Relaxed structures: Pnma MoO3(100) on Fdd2 Sr3P4(010)

6 cells of MoO3(100) on 2 of Sr3P4(010), with [001] along [101]; the film is strained by +0.9% and −4.3% in the plane and +2.6% along its normal. The learned potential PET-MAD placed the film on the substrate, for up to three pairs of terminations. DFT then relaxed up to 6 Å on each side of the interface, with the rest of the substrate held and the rest of the film rigid, and the same atoms of each slab alone.

The strained slab of Pnma MoO3(100) alone (36 Mo and 108 O atoms), relaxed in r2SCAN+rVV10:
144
Lattice="2.9185 7.1356 0 -8.7556 7.1356 0 0 0 33.6" pbc="T T F"
O -0.39 2.816 6.694
O -3.79 3.995 6.692
O 1.07 6.381 6.694
O -2.33 7.569 6.691
O -5.661 9.002 6.675
O -4.202 12.572 6.674
Mo -5.604 9.145 8.332
Mo -4.148 12.714 8.332
Mo -0.438 2.68 8.352
Mo -3.848 3.869 8.351
Mo 1.018 6.249 8.352
Mo -2.385 7.437 8.35
O -1.088 1.07 8.594
O 0.345 4.648 8.596
O -3.034 5.827 8.593
O -6.425 7.195 8.576
O -1.604 9.405 8.598
O -4.939 10.753 8.573
O -2.049 3.538 8.935
O -5.443 4.758 8.924
O -0.581 7.13 8.933
O -3.995 8.3 8.925
O -7.389 9.515 8.931
O -5.938 13.057 8.932
O -0.354 2.913 10.788
O -3.757 4.103 10.787
O 1.106 6.483 10.788
O -2.298 7.668 10.787
O -5.688 8.898 10.783
O -4.23 12.463 10.783
O -1.294 5.385 11.126
O -4.701 6.58 11.128
O -8.107 7.768 11.128
O 0.162 8.955 11.13
O -3.239 10.146 11.124
O -6.65 11.338 11.132
Mo -1.957 3.785 11.368
Mo -5.36 4.975 11.369
Mo -0.498 7.353 11.368
Mo -3.9 8.542 11.369
Mo -7.309 9.733 11.369
Mo -5.849 13.3 11.369
O -2.008 3.65 13.032
O -5.413 4.84 13.032
O -0.549 7.218 13.032
O -3.954 8.408 13.032
O -7.359 9.597 13.032
O -5.9 13.165 13.032
O -1.038 1.266 13.701
O 0.421 4.834 13.701
O -2.984 6.024 13.701
O -6.388 7.213 13.701
O -1.524 9.591 13.701
O -4.929 10.781 13.701
Mo -0.99 1.415 15.367
Mo 0.469 4.983 15.367
Mo -2.935 6.172 15.367
Mo -6.34 7.361 15.367
Mo -1.476 9.74 15.367
Mo -4.881 10.929 15.367
O -0.343 3.025 15.601
O -3.748 4.215 15.601
O 1.116 6.593 15.601
O -2.289 7.782 15.601
O -5.693 8.972 15.601
O -4.234 12.539 15.601
O -1.339 5.299 15.944
O -4.744 6.488 15.944
O -8.149 7.677 15.944
O 0.12 8.867 15.944
O -3.285 10.056 15.944
O -6.69 11.245 15.944
O -1.08 1.171 17.783
O 0.379 4.738 17.783
O -3.026 5.928 17.783
O -6.431 7.117 17.783
O -1.567 9.495 17.783
O -4.972 10.685 17.783
O -2.082 3.449 18.125
O -5.487 4.638 18.125
O -0.622 7.016 18.125
O -4.027 8.206 18.125
O -7.432 9.395 18.125
O -5.973 12.963 18.125
Mo -1.426 5.055 18.362
Mo -4.831 6.244 18.362
Mo -8.236 7.434 18.362
Mo 0.033 8.623 18.362
Mo -3.372 9.812 18.362
Mo -6.777 11.001 18.362
O -1.379 5.192 20.029
O -4.784 6.381 20.029
O -8.189 7.571 20.029
O 0.08 8.76 20.029
O -3.325 9.949 20.029
O -6.73 11.138 20.029
O -0.406 2.814 20.682
O -3.811 4.003 20.682
O 1.053 6.381 20.682
O -2.352 7.571 20.682
O -5.757 8.76 20.682
O -4.298 12.328 20.682
Mo -0.457 2.685 22.348
Mo -3.862 3.874 22.348
Mo 1.002 6.252 22.348
Mo -2.402 7.442 22.348
Mo -5.807 8.631 22.348
Mo -4.348 12.199 22.348
O -1.12 1.086 22.593
O 0.339 4.654 22.593
O -3.066 5.843 22.593
O -6.471 7.032 22.593
O -1.607 9.411 22.593
O -5.011 10.6 22.593
O -2.063 3.557 22.923
O -5.468 4.746 22.923
O -0.603 7.124 22.923
O -4.008 8.314 22.923
O -7.413 9.503 22.923
O -5.954 13.071 22.923
O -0.373 2.91 24.776
O -3.778 4.1 24.776
O 1.086 6.478 24.776
O -2.319 7.667 24.776
O -5.724 8.857 24.776
O -4.265 12.424 24.776
O -1.318 5.384 25.126
O -4.723 6.573 25.126
O -8.128 7.763 25.126
O 0.141 8.952 25.126
O -3.264 10.141 25.126
O -6.669 11.33 25.126
Mo -1.976 3.78 25.364
Mo -5.381 4.969 25.364
Mo -0.517 7.348 25.364
Mo -3.922 8.537 25.364
Mo -7.327 9.726 25.364
Mo -5.867 13.294 25.364
O -2.03 3.643 27.023
O -5.435 4.832 27.023
O -0.571 7.211 27.023
O -3.976 8.4 27.023
O -7.38 9.589 27.023
O -5.921 13.157 27.023
